Relaxed point defects in WV3C4 (Pm-3m)

Each is one defect in a periodic cell, named by the atoms that it adds and removes. Nearby atoms may have rearranged, and its site needn't be the most stable one. Unless it was free, the lattice is the bulk crystal's, which may come from another functional.

One interstitial H atom (C8HV6W2, net moment 0.1 μB), relaxed in r2SCAN with the lattice free:
17
Lattice="-4.2404 -0.0073 4.2404 0.0073 4.2404 4.2404 -4.2404 4.2404 -0.0073" pbc="T T T"
V -2.112 2.098 0.068
V -2.112 0.059 2.107
C -2.092 2.079 2.088
V -0.072 2.098 2.107
C -4.245 4.232 2.117
V -4.075 2.154 2.163
V -2.167 4.062 2.163
V -2.167 2.154 4.071
C -4.245 2.108 4.241
C -6.367 4.228 4.237
W -4.22 4.207 4.216
C -2.122 4.232 4.241
C -4.242 6.354 4.237
W -0.01 4.244 4.253
H -5.768 5.754 5.763
C -4.242 4.228 6.363
C -6.414 6.4 6.409
